Relaxed surfaces of NbBS (R-3m)

Miller indices refer to the conventional cell with roughly a = 3.2 Å, c = 31.3 Å. A slab's termination, or an adsorbate's site, needn't be the most stable one. Unless it was free, the lattice is the bulk crystal's, which may come from another functional.

A (0001) slab (2 B, 2 Nb and 2 S atoms), relaxed in RPBE:
6
Lattice="3.2 0 0 -1.6 2.7713 0 0 0 21.2567" pbc="T T F"
S 0 0 7.364
Nb 0 1.848 9.021
B 0 0 10.631
B 1.6 0.924 10.626
Nb 0 1.848 12.236
S 1.6 0.924 13.892

A (0001) slab with CO added as an adsorbate (6 B, 1 C, 6 Nb, 1 O and 6 S atoms), relaxed in RPBE with the first 12 atoms held:
20
Lattice="0 5.5426 0 -4.8 2.7713 0 0 0 21.2567" pbc="T T F"
S 0 0 6.114
S -1.6 2.771 6.114
S -3.2 5.543 6.114
Nb -3.2 1.848 7.771
Nb 0 1.848 7.771
Nb -1.6 4.619 7.771
B 0 0 9.381
B -1.6 0.924 9.376
B -1.6 2.771 9.381
B -3.2 3.695 9.376
B 0 3.695 9.376
B -3.2 5.543 9.381
Nb -3.2 1.848 10.994
Nb 0 1.848 10.995
Nb -1.6 4.619 10.994
S 0 0 12.647
S -1.6 2.772 12.648
S -3.2 5.543 12.648
C 0 2.655 16.834
O 0 3.621 17.438

A (0001) slab (6 B, 6 Nb and 6 S atoms), relaxed in RPBE with the first 12 atoms held:
18
Lattice="0 5.5426 0 -4.8 2.7713 0 0 0 21.2567" pbc="T T F"
S 0 0 6.114
S -1.6 2.771 6.114
S -3.2 5.543 6.114
Nb -3.2 1.848 7.771
Nb 0 1.848 7.771
Nb -1.6 4.619 7.771
B 0 0 9.381
B -1.6 0.924 9.376
B -1.6 2.771 9.381
B -3.2 3.695 9.376
B 0 3.695 9.376
B -3.2 5.543 9.381
Nb -3.2 1.848 10.994
Nb 0 1.848 10.995
Nb -1.6 4.619 10.994
S 0 0 12.647
S -1.6 2.772 12.648
S -3.2 5.543 12.648
